Relaxed surfaces of NaAu (Fm-3m)

Miller indices refer to the conventional cell with roughly a = 5.9 Å. A slab's termination, or an adsorbate's site, needn't be the most stable one. Unless it was free, the lattice is the bulk crystal's, which may come from another functional.

A (331) slab (22 Au and 22 Na atoms), relaxed in r2SCAN with the first 18 atoms held:
44
Lattice="8.3662 0 0 2.0915 9.1168 0 0 0 29.7489" pbc="T T F"
Na 4.183 0.96 12.16
Na 8.366 0.96 12.16
Au 2.092 7.198 12.839
Au 6.275 7.198 12.839
Na 2.092 4.319 13.517
Na 6.275 4.319 13.517
Au 2.092 1.44 14.196
Au 6.275 1.44 14.196
Na 4.183 7.677 14.874
Na 8.366 7.677 14.874
Au 4.183 4.798 15.553
Au 8.366 4.798 15.553
Na 4.183 1.919 16.232
Na 8.366 1.919 16.232
Au 2.092 8.157 16.91
Au 6.275 8.157 16.91
Na 2.092 5.278 17.589
Na 6.275 5.278 17.589
Na 7.797 7.995 8.125
Na 6.644 3.732 8.245
Au 9.145 5.336 8.602
Na 1.806 1.686 8.667
Au 4.628 1.418 9.154
Au 7.406 1.037 9.376
Na 2.619 7.632 9.449
Au 5.528 8.142 10.051
Au 8.69 3.416 10.691
Au 3.081 3.297 10.791
Au 5.912 3.194 10.929
Na 8.218 6.264 11.13
Na 4.339 5.78 11.326
Na 6.119 0.458 18.423
Na 4.332 9.091 18.618
Au 4.546 3.044 18.82
Au 7.376 2.94 18.958
Au 1.767 2.822 19.058
Au 7.021 7.213 19.698
Na 9.931 7.723 20.3
Au 3.052 5.201 20.373
Au 5.83 4.82 20.595
Au 1.312 0.902 21.147
Na 8.651 4.552 21.082
Na 3.814 2.506 21.504
Na 4.752 7.359 21.624

A (331) slab (22 Au and 22 Na atoms), relaxed in r2SCAN with the first 18 atoms held:
44
Lattice="8.3662 0 0 2.0915 9.1168 0 0 0 29.7489" pbc="T T F"
Na 4.183 0.96 12.16
Na 8.366 0.96 12.16
Au 2.092 7.198 12.839
Au 6.275 7.198 12.839
Na 2.092 4.319 13.517
Na 6.275 4.319 13.517
Au 2.092 1.44 14.196
Au 6.275 1.44 14.196
Na 4.183 7.677 14.874
Na 8.366 7.677 14.874
Au 4.183 4.798 15.553
Au 8.366 4.798 15.553
Na 4.183 1.919 16.232
Na 8.366 1.919 16.232
Au 2.092 8.157 16.91
Au 6.275 8.157 16.91
Na 2.092 5.278 17.589
Na 6.275 5.278 17.589
Na 7.914 7.984 8.125
Na 6.701 3.847 8.334
Na 1.878 1.674 8.615
Au 9.313 5.342 8.65
Au 4.682 1.381 9.208
Au 7.467 1.087 9.363
Na 2.693 7.671 9.446
Au 5.62 8.08 10.044
Au 8.765 3.378 10.635
Au 3.134 3.268 10.739
Au 5.981 3.14 10.972
Na 8.214 6.203 11.132
Na 4.357 5.742 11.305
Na 6.1 0.495 18.444
Na 2.243 0.035 18.617
Au 4.477 3.098 18.777
Au 7.323 2.97 19.01
Au 1.693 2.86 19.114
Au 6.929 7.275 19.704
Na 9.856 7.684 20.303
Au 2.991 5.151 20.386
Au 5.775 4.857 20.541
Au 1.145 0.896 21.099
Na 8.579 4.564 21.134
Na 3.757 2.391 21.415
Na 4.636 7.37 21.624

A (210) slab (12 Au and 12 Na atoms), relaxed in r2SCAN with the first 8 atoms held:
24
Lattice="5.9158 0 0 -2.9579 6.6141 0 0 0 29.3709" pbc="T T F"
Au 0 3.968 12.701
Na 2.958 3.968 12.701
Au 0 0 14.024
Na 2.958 0 14.024
Na 0 2.646 15.347
Au 2.958 2.646 15.347
Au 0 5.291 16.67
Na 2.958 5.291 16.67
Au 0 5.462 7.442
Na 2.958 6.33 7.82
Na 2.958 1.801 8.009
Au 0 2.771 8.488
Au 2.958 4.122 9.79
Na 0 5.285 10.229
Au 2.958 1.544 11.041
Na 0 1.345 11.198
Na 2.958 1.3 18.173
Au 0 1.101 18.33
Na 0 3.975 19.142
Au 2.958 5.138 19.581
Au 0 6.489 20.882
Na 0 0.845 21.362
Na 2.958 2.929 21.551
Au 0 3.798 21.929
